Relaxed point defects in TaON (I41md)

Each is one defect in a periodic cell, named by the atoms that it adds and removes. Nearby atoms may have rearranged, and its site needn't be the most stable one. Unless it was free, the lattice is the bulk crystal's, which may come from another functional.

One N vacancy (N17O18Ta18, charge +3), loosely relaxed in r2SCAN+rVV10:
53
Lattice="-5.8575 -5.8575 -5.1114 -5.8575 5.8575 -5.1114 5.8575 -5.8575 -5.1114" pbc="T T T"
O -5.852 -5.858 -13.153
Ta -5.857 -3.823 -12.825
N -7.813 -3.899 -12.283
N -3.9 -3.899 -12.282
O -1.944 -7.842 -10.595
O -5.856 -3.88 -10.577
O -1.944 -3.826 -10.601
Ta -3.888 -7.81 -10.323
Ta -3.889 -3.917 -10.323
Ta -7.768 -0.005 -10.218
Ta -3.95 -0.005 -10.216
Ta 0.004 -0.004 -10.015
N -3.726 -5.857 -9.762
N 0 -5.856 -9.768
N 0 -9.742 -9.687
N 0 -1.969 -9.687
N -7.922 -1.947 -9.719
N -3.787 -1.946 -9.718
O -7.802 -0.001 -8.057
O -3.915 -0.001 -8.054
O 0.004 -7.787 -7.978
O -7.621 -3.962 -8.015
O -4.096 -3.962 -8.014
O 0.004 -3.925 -7.985
Ta 0 -5.853 -7.853
Ta -3.642 -5.856 -7.795
Ta -7.816 -1.977 -7.754
Ta -3.897 -1.977 -7.755
Ta -7.815 1.976 -7.751
Ta -3.898 1.977 -7.752
Ta 0.001 -2.025 -7.716
N -1.957 -1.998 -7.172
N 1.959 -1.997 -7.171
N -5.857 -1.921 -7.194
N -5.857 1.893 -7.194
N -1.876 -5.857 -7.126
N 1.877 -5.857 -7.124
O -4.15 -5.856 -5.799
O 4.16 -5.857 -5.804
O -3.911 -1.984 -5.486
O 0.001 -1.924 -5.47
O -3.911 2.031 -5.492
O 0 -5.859 -5.276
Ta -5.856 -1.962 -5.254
Ta -5.856 1.957 -5.252
Ta -1.964 -1.952 -5.211
Ta -1.964 1.939 -5.21
N -2.125 0 -4.65
N -2.066 -3.911 -4.608
N 2.072 -3.911 -4.607
O -1.766 -1.898 -2.905
O 1.763 -1.897 -2.904
Ta -2.215 0.001 -2.681

One N vacancy (N17O18Ta18, charge +1), loosely relaxed in r2SCAN+rVV10:
53
Lattice="-5.8575 -5.8575 -5.1114 -5.8575 5.8575 -5.1114 5.8575 -5.8575 -5.1114" pbc="T T T"
O -5.855 -5.857 -13.174
Ta -5.856 -3.886 -12.87
N -3.898 -3.916 -12.285
O -1.955 -7.798 -10.566
O -1.955 -3.892 -10.569
O -5.856 -3.842 -10.619
Ta -3.901 -7.803 -10.32
Ta -3.902 -3.919 -10.319
N 0.001 -9.773 -9.736
N -3.898 -5.857 -9.719
N -0.001 -5.857 -9.736
N -7.877 -1.954 -9.718
N -3.834 -1.953 -9.718
N 0.001 -1.942 -9.734
O 0.003 -7.807 -8.022
O -7.648 -3.926 -7.998
O -4.067 -3.926 -7.999
O 0.003 -3.907 -8.021
O -7.746 0 -8.04
O -3.967 0 -8.037
Ta 0 -5.854 -7.797
Ta -7.807 -1.953 -7.763
Ta -3.906 -1.952 -7.764
Ta 0.001 -1.966 -7.76
Ta -7.808 1.957 -7.76
Ta -3.905 1.957 -7.761
Ta -3.849 -5.855 -7.735
N -1.948 -5.857 -7.164
N 1.949 -5.857 -7.164
N -1.959 -1.961 -7.174
N 1.961 -1.96 -7.173
N -5.857 -1.93 -7.163
N -5.857 1.917 -7.162
N -1.958 1.943 -7.174
O -3.952 -5.861 -5.582
O 3.955 -5.862 -5.582
O 0 -5.858 -5.462
O 0.002 -1.989 -5.505
O -3.9 -1.939 -5.455
O -3.9 1.964 -5.457
Ta -1.958 -5.86 -5.188
Ta 1.961 -5.86 -5.191
Ta -5.855 -1.955 -5.223
Ta -1.952 -1.945 -5.209
Ta -1.951 1.939 -5.207
Ta -5.856 1.951 -5.222
N -2.021 -3.905 -4.607
N 2.025 -3.905 -4.608
N -1.954 0 -4.607
O -1.791 -1.932 -2.887
O 1.792 -1.932 -2.888
Ta -2.009 0.002 -2.623
Ta 0.001 -0.002 -0.045

One N vacancy (N17O18Ta18, charge +2, atomic moments summing to 0.5 μB), loosely relaxed in r2SCAN+rVV10:
53
Lattice="-5.8575 -5.8575 -5.1114 -5.8575 5.8575 -5.1114 5.8575 -5.8575 -5.1114" pbc="T T T"
O -5.852 -5.857 -13.212
Ta -5.857 -3.848 -12.854
N -3.9 -3.912 -12.287
O -1.95 -7.815 -10.582
O -5.856 -3.884 -10.608
O -1.95 -3.864 -10.586
Ta -3.895 -7.804 -10.324
Ta -3.896 -3.92 -10.323
Ta 0.002 -0.003 -10.124
N -0.001 -9.749 -9.722
N -3.801 -5.857 -9.73
N -0.001 -5.856 -9.736
N -7.884 -1.957 -9.721
N -3.826 -1.956 -9.721
N -0.001 -1.965 -9.72
O -7.778 0 -8.059
O -3.937 0 -8.057
O 0.004 -7.798 -7.993
O -7.62 -3.94 -7.997
O -4.095 -3.94 -7.997
O 0.004 -3.916 -7.994
Ta -3.765 -5.856 -7.761
Ta 0 -5.854 -7.804
Ta -7.808 -1.962 -7.763
Ta -3.905 -1.962 -7.764
Ta -7.808 1.964 -7.76
Ta -3.905 1.964 -7.761
Ta 0.001 -2.003 -7.743
N -1.928 -5.857 -7.155
N 1.928 -5.858 -7.154
N -1.957 -1.974 -7.177
N 1.959 -1.973 -7.176
N -5.857 -1.908 -7.178
N -5.857 1.887 -7.177
N -1.956 1.946 -7.176
O -3.999 -5.859 -5.631
O 4.002 -5.859 -5.631
O -3.905 -1.957 -5.471
O 0.001 -1.932 -5.497
O -3.905 1.994 -5.476
O 0.001 -5.858 -5.408
Ta -1.948 -5.861 -5.155
Ta 1.95 -5.861 -5.156
Ta -5.856 -1.948 -5.24
Ta -1.958 -1.946 -5.213
Ta -5.856 1.942 -5.239
Ta -1.958 1.937 -5.211
N -2.027 -3.901 -4.61
N 2.033 -3.901 -4.61
N -2.051 0 -4.618
O -1.763 -1.919 -2.886
O 1.762 -1.918 -2.886
Ta -2.092 0.002 -2.648

One Ta vacancy (N18O18Ta17, charge -5), loosely relaxed in r2SCAN+rVV10:
53
Lattice="-5.8575 -5.8575 -5.1114 -5.8575 5.8575 -5.1114 5.8575 -5.8575 -5.1114" pbc="T T T"
Ta -5.863 -3.974 -13.016
O -5.848 -5.86 -12.723
N -3.915 -3.914 -12.284
O -1.949 -7.845 -10.609
O -1.949 -3.865 -10.61
O -5.859 -3.841 -10.448
Ta -3.913 -7.761 -10.329
Ta -3.913 -3.959 -10.335
N -3.839 -5.856 -9.758
N -0.013 -9.729 -9.747
N -0.006 -5.858 -9.743
N -7.84 -1.963 -9.715
N -3.882 -1.963 -9.717
N -0.008 -1.997 -9.738
O -3.803 -7.801 -8.032
O 0.011 -7.814 -7.998
O -3.823 -3.917 -8.022
O 0.004 -3.908 -7.98
O -7.837 -0.001 -7.978
O -3.874 0 -7.977
Ta -0.005 -1.884 -7.894
Ta -0.003 -5.857 -7.785
Ta -7.815 -1.964 -7.775
Ta -3.906 -1.962 -7.778
Ta -7.816 1.972 -7.782
Ta -3.904 1.973 -7.782
Ta -3.998 -5.854 -7.612
N -1.882 -5.893 -7.167
N 1.88 -5.886 -7.169
N -5.857 -1.976 -7.192
N -1.946 -1.95 -7.169
N 1.944 -1.955 -7.17
N -1.944 1.943 -7.171
N -5.858 1.981 -7.194
O -3.867 -5.821 -5.613
O 3.867 -5.827 -5.61
O -3.91 -1.994 -5.494
O -3.911 1.993 -5.497
O 0 -5.839 -5.36
O -0.001 -2.005 -5.333
Ta -2.001 -5.865 -5.241
Ta 1.998 -5.863 -5.245
Ta -5.857 -2.011 -5.174
Ta -1.944 -1.903 -5.215
Ta -1.945 1.897 -5.22
Ta -5.858 2.001 -5.181
N -1.972 -3.898 -4.608
N 1.969 -3.897 -4.608
N -2.024 0.001 -4.646
O -2.05 -1.943 -2.918
O -2.025 1.939 -2.911
Ta -1.86 0.002 -2.493
N 0.001 -0.061 -2.422

One interstitial O atom (N18O19Ta18, charge -1, atomic moments summing to 0.8 μB), loosely relaxed in r2SCAN+rVV10:
55
Lattice="-5.8575 -5.8575 -5.1114 -5.8575 5.8575 -5.1114 5.8575 -5.8575 -5.1114" pbc="T T T"
Ta -5.791 -3.886 -12.851
N -3.913 -7.781 -12.251
N -7.756 -3.929 -12.266
N -3.87 -4.028 -12.221
O -1.868 -3.467 -10.755
O -5.816 -3.716 -10.564
O -1.987 -7.781 -10.506
Ta -3.801 -3.953 -10.256
Ta -7.729 -3.884 -10.322
N 0.063 -9.751 -9.706
N -4.504 -5.912 -9.745
N 0.079 -5.819 -9.734
N -3.869 -1.972 -9.678
N -7.826 -1.931 -9.676
N 0.123 -1.911 -9.704
O -2.596 -5.262 -9.333
O -3.802 -7.783 -8.041
O 0.038 -7.792 -8.026
O -7.81 -3.893 -7.985
O -0.026 -3.884 -8.048
O -7.801 0.024 -7.971
O -3.886 0.015 -8.01
O -0.031 0.014 -7.974
O -4.119 -3.868 -7.869
Ta -3.771 -5.804 -7.775
Ta 0.059 -5.821 -7.769
Ta 0.003 -1.915 -7.753
Ta -7.826 -1.929 -7.732
Ta -3.923 -1.947 -7.727
Ta -7.78 1.982 -7.736
Ta -3.851 1.97 -7.75
N -1.97 -1.946 -7.173
N -5.804 1.924 -7.193
N -1.841 -5.924 -7.075
N 1.978 -5.862 -7.128
N -5.896 -1.868 -7.125
O -3.858 -5.799 -5.571
O -0.037 -2.146 -5.503
O -3.914 -1.935 -5.455
O -3.867 2.043 -5.478
O 0.045 -5.815 -5.37
O 3.945 -5.831 -5.435
Ta -5.814 -5.853 -5.237
Ta 1.987 -5.88 -5.167
Ta -1.905 -5.849 -5.152
Ta -1.979 -1.956 -5.205
Ta 1.892 -1.969 -5.18
Ta -5.892 -1.928 -5.184
Ta -5.825 1.99 -5.226
N -1.984 -3.894 -4.597
N 1.987 -3.907 -4.591
N -1.868 0.023 -4.624
O -2.01 -1.933 -2.961
Ta -1.902 0.016 -2.653
N 0.007 -0.069 -2.061

One interstitial N atom (N19O18Ta18, charge +1), loosely relaxed in r2SCAN+rVV10:
55
Lattice="-5.8575 -5.8575 -5.1114 -5.8575 5.8575 -5.1114 5.8575 -5.8575 -5.1114" pbc="T T T"
O -5.803 -5.865 -13.154
Ta -5.818 -3.921 -12.862
N -3.867 -7.813 -12.296
N -7.783 -3.92 -12.299
N -3.868 -3.84 -12.267
O -1.927 -7.814 -10.551
O -5.849 -4.153 -10.631
O -1.888 -4.15 -10.634
Ta -3.867 -7.812 -10.334
Ta -3.866 -4.019 -10.314
Ta -7.761 -3.931 -10.335
Ta -0.036 -7.813 -10.247
N -4.487 -1.956 -10.001
N -3.24 -1.956 -9.966
N -7.712 -1.956 -9.759
N -0.045 -1.956 -9.758
N 0.1 -9.752 -9.709
N -3.87 -5.901 -9.701
N 0.101 -5.875 -9.71
O -3.873 -3.803 -8.138
O -3.873 -0.105 -8.133
O -3.866 -7.811 -7.958
O -0.023 -7.812 -8.016
O -7.754 -3.903 -8.048
O 0.052 -3.901 -8.045
O -7.755 -0.007 -8.045
Ta 0.04 -5.846 -7.751
Ta -7.776 -1.955 -7.795
Ta 0.031 -1.954 -7.794
Ta -3.871 -5.869 -7.743
Ta -7.782 1.937 -7.749
Ta -3.871 1.964 -7.74
Ta -3.873 -1.952 -7.451
N 1.99 -5.919 -7.155
N -5.81 -5.847 -7.187
N -1.926 -5.842 -7.188
N -5.81 1.943 -7.187
N -5.843 -1.957 -7.139
N -1.892 -1.956 -7.139
O -3.868 -5.838 -5.492
O 0.008 -5.618 -5.519
O 3.97 -5.624 -5.524
O -3.869 -1.953 -5.508
O -3.868 1.925 -5.491
O 0.047 -1.958 -5.438
Ta -5.828 -5.841 -5.226
Ta -1.904 -5.839 -5.224
Ta 1.991 -5.749 -5.201
Ta -5.829 1.93 -5.227
Ta -1.843 -1.956 -5.135
N -2.001 -3.893 -4.597
N 1.989 -3.868 -4.588
N -2 -0.02 -4.599
O -1.83 -1.954 -2.905
Ta -1.924 0.01 -2.639

One interstitial N atom (N19O18Ta18, charge +3), loosely relaxed in r2SCAN+rVV10:
55
Lattice="-5.8575 -5.8575 -5.1114 -5.8575 5.8575 -5.1114 5.8575 -5.8575 -5.1114" pbc="T T T"
O -5.844 -5.857 -13.197
Ta -5.861 -3.838 -12.822
N -7.786 -3.885 -12.227
N -3.934 -3.895 -12.224
O -1.949 -7.825 -10.584
O -1.949 -3.857 -10.588
O -5.86 -3.921 -10.472
Ta -7.827 -3.881 -10.267
Ta -3.89 -3.884 -10.266
O -5.86 0.001 -10.2
Ta -7.771 -0.002 -10.132
Ta -3.943 -0.002 -10.138
Ta -0.003 -0.003 -10.06
N -0.019 -5.855 -9.769
N -0.012 -9.753 -9.688
N -3.625 -5.857 -9.698
N -7.936 -1.955 -9.659
N -3.786 -1.954 -9.658
N -0.012 -1.962 -9.686
N -5.855 -5.848 -8.796
O -3.944 -7.764 -7.965
O 0.018 -7.799 -7.999
O -3.94 -3.951 -7.963
O 0.018 -3.914 -8.001
O -7.808 0 -7.972
O -3.913 0 -7.965
Ta -0.008 -5.853 -7.847
Ta -3.54 -5.857 -7.73
Ta -7.843 -1.976 -7.692
Ta -3.88 -1.975 -7.695
Ta -0.004 -2.012 -7.712
Ta -7.843 1.976 -7.69
Ta -3.88 1.975 -7.693
N -5.861 -1.999 -7.179
N -5.862 1.981 -7.18
N -1.929 -1.992 -7.116
N 1.924 -1.982 -7.112
N -1.794 -5.857 -7.02
N 1.784 -5.858 -7.019
O -4.03 -5.859 -5.66
O 4.018 -5.859 -5.66
O -3.914 -1.955 -5.473
O -3.914 1.988 -5.477
O -0.003 -1.906 -5.361
Ta -5.86 -1.972 -5.237
Ta -1.97 -1.981 -5.157
Ta 1.967 -1.979 -5.156
Ta -5.86 1.968 -5.236
N -2.219 0.001 -4.589
N -2.082 -3.903 -4.549
N 2.075 -3.904 -4.549
O -1.931 -1.909 -2.857
O -1.936 1.909 -2.855
Ta -2.329 0.001 -2.621
N -0.02 0.01 -2.534

One interstitial N atom (N19O18Ta18, charge +2, atomic moments summing to 0.7 μB), loosely relaxed in r2SCAN+rVV10:
55
Lattice="-5.8575 -5.8575 -5.1114 -5.8575 5.8575 -5.1114 5.8575 -5.8575 -5.1114" pbc="T T T"
O -5.825 -5.869 -13.164
Ta -5.822 -3.921 -12.867
N -3.868 -7.822 -12.331
N -3.869 -3.959 -12.278
O -1.928 -7.796 -10.568
O -5.829 -4.099 -10.597
O -1.911 -4.094 -10.602
Ta -3.868 -7.813 -10.39
Ta -3.866 -4.17 -10.326
Ta -7.761 -3.938 -10.318
N -4.434 -1.954 -10.062
N -3.243 -1.953 -10.001
N -7.717 -1.957 -9.77
N -0.043 -1.956 -9.768
N 0.081 -9.748 -9.711
N -3.871 -5.958 -9.673
N 0.084 -5.878 -9.711
O -3.873 -3.798 -8.199
O -3.873 -0.115 -8.2
O -7.733 -3.903 -8.055
O 0.032 -3.901 -8.052
O -7.732 -0.011 -8.056
O 0.011 -7.814 -7.998
O -3.867 -7.81 -7.86
Ta 0.037 -5.844 -7.757
Ta -7.764 -1.955 -7.809
Ta 0.018 -1.954 -7.809
Ta -7.782 1.936 -7.754
Ta -3.873 -5.881 -7.686
Ta -3.872 1.986 -7.685
Ta -3.873 -1.951 -7.467
N -5.817 -5.823 -7.173
N -1.92 -5.821 -7.173
N 1.988 -5.822 -7.162
N -5.815 1.895 -7.172
N -1.922 1.893 -7.172
N -5.837 -1.968 -7.146
N -1.9 -1.968 -7.144
O -3.869 -5.827 -5.491
O 0.027 -5.653 -5.483
O 3.948 -5.658 -5.488
O -3.871 -1.939 -5.522
O 0.046 -1.938 -5.454
O -3.869 1.941 -5.489
Ta -5.83 -5.841 -5.21
Ta -1.903 -5.84 -5.208
Ta 1.991 -5.6 -5.213
Ta -5.829 1.922 -5.21
Ta -5.891 -1.96 -5.15
Ta -1.846 -1.96 -5.148
N -1.99 -3.889 -4.598
N 1.986 -3.806 -4.563
N -1.993 -0.023 -4.598
O -1.857 -1.957 -2.883
Ta -1.925 0.012 -2.644

One interstitial N atom (N19O18Ta18, charge +4, atomic moments summing to 0.7 μB), loosely relaxed in r2SCAN+rVV10:
55
Lattice="-5.8575 -5.8575 -5.1114 -5.8575 5.8575 -5.1114 5.8575 -5.8575 -5.1114" pbc="T T T"
O -5.856 -5.858 -13.193
Ta -5.862 -3.835 -12.814
N -7.772 -3.899 -12.21
N -3.949 -3.89 -12.21
O -1.941 -7.832 -10.581
O -1.927 -3.849 -10.628
O -5.861 -3.903 -10.473
Ta -3.88 -7.832 -10.273
Ta -3.882 -3.882 -10.245
Ta -7.775 -0.008 -10.14
Ta -3.944 -0.008 -10.139
Ta -0.002 -0.002 -10.045
N -0.003 -9.756 -9.682
N -3.623 -5.857 -9.694
N -0.002 -5.845 -9.736
N -7.938 -1.951 -9.65
N -3.79 -1.95 -9.65
N -0.004 -1.974 -9.67
N -5.863 -5.848 -8.853
O -0.007 -7.8 -7.996
O -3.923 -3.948 -7.963
O -0.006 -3.913 -7.998
O -7.763 0.012 -7.967
O -3.951 0.012 -7.966
Ta -0.005 -5.861 -7.804
Ta -3.551 -5.859 -7.724
N -5.86 -5.846 -7.709
Ta -7.839 -1.975 -7.684
Ta -3.886 -1.974 -7.684
Ta -0.004 -2.001 -7.674
Ta -7.927 1.98 -7.727
Ta -3.796 1.979 -7.726
N -5.861 -1.988 -7.162
N -5.861 1.957 -7.216
N -1.938 -1.952 -7.115
N 1.933 -1.959 -7.114
N -1.809 -5.887 -7.022
N 1.801 -5.886 -7.022
O -4.046 -5.86 -5.672
O 4.039 -5.859 -5.67
O -3.922 -1.974 -5.472
O -3.936 2.009 -5.517
O -0.003 -1.946 -5.396
Ta -5.859 -1.972 -5.205
Ta -1.98 -1.974 -5.162
O -0.004 -5.833 -5.138
Ta -5.86 1.973 -5.132
Ta -1.98 1.975 -5.133
N -2.123 -3.907 -4.57
N 2.111 -3.908 -4.57
N -2.25 0 -4.581
O -1.866 -1.921 -2.851
O 1.871 -1.922 -2.851
O -1.927 1.909 -2.851
Ta -2.315 -0.001 -2.611

One interstitial Ta atom (N18O18Ta19, charge +5), loosely relaxed in r2SCAN+rVV10:
55
Lattice="-5.8575 -5.8575 -5.1114 -5.8575 5.8575 -5.1114 5.8575 -5.8575 -5.1114" pbc="T T T"
Ta -5.849 -3.912 -12.906
N -3.811 -7.738 -12.251
N -3.804 -3.911 -12.278
O -5.873 -3.925 -10.664
O -1.952 -7.81 -10.456
Ta -4.012 -3.909 -10.389
Ta -3.881 -7.798 -10.278
O -1.952 -3.916 -9.936
N -7.82 -1.99 -9.794
N 0.124 -9.773 -9.733
N -4.033 -5.837 -9.68
N 0.131 -5.838 -9.682
N -4.041 -1.991 -9.682
N 0.14 -1.99 -9.682
O -7.798 -0.008 -8.191
O -3.834 -7.834 -8.026
O -0.071 -7.834 -8.024
O -7.796 -3.912 -8.048
Ta -1.954 -3.913 -7.999
O -3.829 0.011 -8.028
O -0.078 0.01 -8.026
Ta -7.813 1.948 -7.977
O -3.925 -3.911 -7.874
O 0.018 -3.911 -7.876
Ta -7.811 -1.982 -7.834
Ta -3.919 1.945 -7.794
Ta -4.116 -5.994 -7.73
Ta 0.208 -5.993 -7.733
Ta -4.113 -1.831 -7.732
Ta 0.206 -1.831 -7.735
N -1.952 -5.716 -7.274
N -1.953 -2.107 -7.277
N -5.96 1.948 -7.167
N -1.954 1.952 -7.243
N 2.047 -5.925 -7.141
N -5.952 -1.878 -7.139
O -3.896 -5.92 -5.588
O -0.009 -5.925 -5.586
O -3.897 -1.914 -5.587
O -0.008 -1.912 -5.585
O -3.89 1.932 -5.554
O 3.905 -5.896 -5.34
Ta -5.752 1.949 -5.279
Ta -1.954 1.947 -5.295
Ta -1.951 -5.931 -5.212
Ta 1.977 -5.88 -5.168
Ta -5.88 -1.942 -5.168
Ta -1.951 -1.895 -5.217
N -1.961 -3.915 -4.787
N -1.962 0.02 -4.688
N 1.827 -3.915 -4.622
O -1.942 -1.958 -3.082
Ta -1.954 0.017 -2.728
N -0.096 -0.073 -2.029
Ta -0.024 -0.023 -0.059

O in place of one Ta atom (N18O19Ta17, charge -1), loosely relaxed in r2SCAN+rVV10:
54
Lattice="-5.8575 -5.8575 -5.1114 -5.8575 5.8575 -5.1114 5.8575 -5.8575 -5.1114" pbc="T T T"
Ta -5.834 -3.937 -13.04
N -3.879 -7.827 -12.276
N -3.894 -3.923 -12.29
O -1.961 -7.773 -10.579
O -1.925 -3.825 -10.576
O -5.834 -3.803 -10.516
Ta -7.752 -3.93 -10.356
Ta -3.886 -7.764 -10.289
Ta -3.909 -3.934 -10.331
N 0.059 -9.699 -9.776
N -0.021 -5.865 -9.769
N 0.206 -1.914 -9.85
N -3.957 -5.837 -9.652
N -7.873 -1.942 -9.737
N -3.846 -1.949 -9.733
O 0.038 -3.836 -8.209
O -7.766 0.029 -8.073
O -3.901 0.009 -8.088
O -3.804 -7.8 -8.013
O -0.055 -7.772 -8.008
O -7.668 -3.905 -8.001
O -4.044 -3.934 -7.937
O 0.003 -0.027 -7.868
Ta -0.022 -5.849 -7.807
Ta -3.917 -1.974 -7.784
Ta -7.799 -1.947 -7.786
Ta -7.809 1.999 -7.773
Ta -3.88 1.965 -7.766
Ta 0.022 -1.864 -7.705
Ta -3.829 -5.877 -7.575
N 1.882 -5.941 -7.236
N -1.95 -5.835 -7.207
N -1.955 -1.988 -7.187
N -5.857 -1.918 -7.207
N -5.845 1.941 -7.203
N -1.915 1.908 -7.198
O -3.84 -5.711 -5.587
O -0.034 -5.73 -5.581
O 3.692 -5.424 -5.647
O 0.002 -1.909 -5.55
O -3.894 -1.845 -5.482
O -3.871 1.902 -5.513
O -6.234 4.895 -5.506
Ta -5.82 1.842 -5.252
Ta -2.004 -5.822 -5.167
Ta 1.934 -5.813 -5.177
Ta -5.854 -2.013 -5.221
Ta -1.962 -1.886 -5.214
N -1.969 -3.83 -4.602
N 1.825 -3.84 -4.594
N -1.917 0.029 -4.562
O -1.874 -1.897 -2.863
Ta -2.088 0.051 -2.504
N -0.055 -0.647 -1.603

O in place of one Ta atom (N18O19Ta17, charge -3), loosely relaxed in r2SCAN+rVV10:
54
Lattice="-5.8575 -5.8575 -5.1114 -5.8575 5.8575 -5.1114 5.8575 -5.8575 -5.1114" pbc="T T T"
Ta -5.841 -3.994 -13.045
N -3.907 -3.877 -12.308
O -1.958 -7.784 -10.582
O -1.96 -3.967 -10.603
O -5.856 -3.839 -10.493
Ta -3.922 -7.774 -10.329
Ta -3.923 -3.915 -10.35
N 0.062 -9.728 -9.774
N 0.032 -5.883 -9.716
N -3.888 -5.838 -9.717
N 0.011 -2.126 -9.689
N -3.798 -1.952 -9.724
N -7.884 -1.95 -9.733
O -7.805 0.011 -8.054
O -3.925 0.01 -8.063
O -0.081 -7.853 -8.017
O -7.746 -3.911 -8.04
O -4.013 -3.909 -8.026
O -0.008 -3.966 -7.865
Ta 0.007 -5.896 -7.79
Ta -7.807 -1.951 -7.775
Ta -3.906 -1.945 -7.762
Ta 0.006 -1.936 -7.848
Ta -7.799 1.988 -7.763
Ta -3.912 1.997 -7.761
Ta -3.76 -5.828 -7.684
O -0.037 -0.039 -7.7
N 1.884 -6.091 -7.196
N -1.894 -5.994 -7.202
N -1.97 -2.01 -7.175
N 1.966 -1.99 -7.17
N -5.865 -1.948 -7.194
N -5.86 1.926 -7.172
N -1.957 1.953 -7.203
O -3.739 -5.545 -5.671
O 3.704 -5.444 -5.699
O 0.006 -5.761 -5.475
O -3.903 -1.905 -5.49
O -3.898 1.913 -5.495
O -0.003 -1.91 -5.417
Ta -1.937 1.937 -5.255
Ta -1.974 -5.839 -5.192
Ta 1.969 -5.839 -5.182
Ta -5.865 -2.026 -5.182
Ta -1.942 -1.923 -5.227
Ta -5.859 1.906 -5.2
N -1.912 -3.85 -4.589
N 1.885 -3.841 -4.583
N -1.977 0.016 -4.613
O -1.858 -1.916 -2.866
O 1.87 -1.91 -2.854
Ta -2.113 0.019 -2.584
N -0.018 -0.191 -1.844
O -0.032 -0.348 -0.636

O in place of one Ta atom (N18O19Ta17, charge -5), loosely relaxed in r2SCAN+rVV10:
54
Lattice="-5.8575 -5.8575 -5.1114 -5.8575 5.8575 -5.1114 5.8575 -5.8575 -5.1114" pbc="T T T"
Ta -5.851 -3.988 -13.026
N -7.779 -3.872 -12.307
N -3.937 -3.938 -12.285
N -3.892 -7.718 -12.209
O -1.951 -3.862 -10.697
O -1.933 -7.733 -10.561
Ta -7.8 -3.876 -10.362
O -5.858 -3.817 -10.45
Ta -3.913 -3.963 -10.317
Ta -0.006 -7.831 -10.19
Ta -3.902 -7.701 -10.248
N -0.018 -9.692 -9.767
N -3.81 -5.807 -9.658
N -3.839 -2.011 -9.667
N -7.893 -1.928 -9.686
N 0.001 -5.72 -9.624
N 0.027 -2.247 -9.533
O -3.73 -7.816 -8.094
O 0.004 -7.799 -8.036
O -3.84 -0.016 -8.019
O -7.853 0.053 -8.029
O -3.917 -3.935 -7.914
Ta -3.868 1.948 -7.839
Ta -7.833 2.051 -7.798
Ta -0.02 -5.777 -7.67
Ta -3.92 -2.012 -7.721
Ta -7.814 -1.885 -7.719
Ta 0.015 -1.947 -7.732
O -0.071 -0.019 -7.679
Ta -3.955 -5.916 -7.454
O -0.026 -3.912 -7.356
N -5.841 1.964 -7.307
N -1.922 -6.041 -7.123
N 1.867 -5.996 -7.121
N -1.982 -1.951 -7.111
N -5.87 -1.895 -7.145
O 3.885 -5.846 -5.63
O -3.901 2.001 -5.593
O -3.769 -5.47 -5.535
O -3.926 -1.893 -5.421
O 0.021 -5.894 -5.327
O 0.005 -1.84 -5.28
Ta -5.847 1.944 -5.327
Ta 2.077 -5.908 -5.185
Ta -1.941 -5.839 -5.169
Ta -1.95 -1.874 -5.182
N 1.989 -3.901 -4.66
N -2.062 0.094 -4.654
N -1.864 -3.828 -4.617
O -2.114 -1.907 -2.926
O -2.09 2.031 -2.886
Ta -2.05 0.106 -2.602
N -0.143 -0.077 -2.488
O 0.35 -0.963 -1.524

O in place of one Ta atom (N18O19Ta17, charge -2, atomic moments summing to 0.8 μB), loosely relaxed in r2SCAN+rVV10:
54
Lattice="-5.8575 -5.8575 -5.1114 -5.8575 5.8575 -5.1114 5.8575 -5.8575 -5.1114" pbc="T T T"
Ta -5.832 -3.922 -13.047
N -3.872 -7.798 -12.274
N -3.908 -3.94 -12.286
O -1.959 -7.761 -10.579
O -1.944 -3.903 -10.586
O -5.841 -3.804 -10.516
Ta -7.767 -3.939 -10.354
Ta -3.896 -7.755 -10.293
Ta -3.922 -3.943 -10.325
N 0.087 -9.67 -9.777
N 0.174 -1.967 -9.83
N -0.005 -5.856 -9.739
N -7.855 -1.955 -9.74
N -3.817 -1.953 -9.737
N -3.992 -5.838 -9.633
O 0.048 -3.855 -8.152
O -7.773 0.021 -8.068
O -3.913 0.012 -8.083
O -3.784 -7.798 -8.006
O -0.075 -7.774 -7.982
O -7.712 -3.91 -8.009
O -4.045 -3.927 -7.94
O -0.031 -0.015 -7.879
Ta -0.021 -5.84 -7.789
Ta -7.792 -1.95 -7.786
Ta -3.897 -1.963 -7.785
Ta 0.043 -1.856 -7.781
Ta -7.82 1.992 -7.782
Ta -3.877 1.975 -7.77
Ta -3.89 -5.871 -7.549
N 1.901 -5.966 -7.226
N -1.962 -5.844 -7.196
N -1.948 -1.986 -7.196
N -5.854 -1.918 -7.203
N -1.92 1.907 -7.197
N -5.853 1.984 -7.205
O 3.708 -5.387 -5.653
O -0.013 -5.733 -5.556
O -3.834 -5.704 -5.548
O 0.008 -1.923 -5.542
O -3.882 -1.83 -5.495
O -3.874 1.866 -5.517
O -6.226 4.93 -5.516
Ta -5.841 1.882 -5.255
Ta -2.001 -5.834 -5.186
Ta 1.953 -5.811 -5.194
Ta -5.849 -1.981 -5.216
Ta -1.944 -1.9 -5.225
N -1.947 -3.842 -4.612
N 1.838 -3.835 -4.594
N -1.865 0.017 -4.552
O -1.982 -1.926 -2.886
Ta -2.043 0.027 -2.499
N -0.023 -0.613 -1.678
